Relaxed surfaces of LaMg3 (Fm-3m)

Miller indices refer to the conventional cell with roughly a = 7.5 Å. A slab's termination, or an adsorbate's site, needn't be the most stable one. Unless it was free, the lattice is the bulk crystal's, which may come from another functional.

A (110) slab (3 La and 9 Mg atoms), relaxed in RPBE:
12
Lattice="5.3698 0 0 0 7.594 0 0 0 21.0098" pbc="T T F"
Mg 2.685 2.016 7.697
Mg 2.685 5.578 7.697
La 0 0 7.82
Mg 0 3.797 8.07
Mg 2.685 0 10.505
Mg 0 1.829 10.505
La 2.685 3.797 10.505
Mg 0 5.765 10.505
Mg 0 3.797 12.94
La 0 0 13.19
Mg 2.685 2.016 13.312
Mg 2.685 5.578 13.312

A (110) slab with H added as an adsorbate (1 H, 3 La and 9 Mg atoms), relaxed in RPBE with the first 8 atoms held:
13
Lattice="5.3698 0 0 0 7.594 0 0 0 21.0098" pbc="T T F"
Mg 2.685 2.016 6.447
Mg 2.685 5.578 6.447
La 0 0 6.57
Mg 0 3.797 6.82
Mg 2.685 0 9.255
Mg 0 1.829 9.255
La 2.685 3.797 9.255
Mg 0 5.765 9.255
Mg 5.308 3.706 11.769
La 5.334 0.082 11.957
Mg 2.623 5.594 12.016
Mg 2.544 2.046 12.101
H 0.696 2.088 12.933

A (110) slab with H added as an adsorbate (1 H, 3 La and 9 Mg atoms), relaxed in RPBE with the first 8 atoms held:
13
Lattice="5.3698 0 0 0 7.594 0 0 0 21.0098" pbc="T T F"
Mg 2.685 2.016 6.447
Mg 2.685 5.578 6.447
La 0 0 6.57
Mg 0 3.797 6.82
Mg 2.685 0 9.255
Mg 0 1.829 9.255
La 2.685 3.797 9.255
Mg 0 5.765 9.255
Mg 0 3.793 11.753
La 0 0.003 12.007
Mg 2.685 2.085 12.039
Mg 2.685 5.507 12.045
H 2.685 0.005 12.639
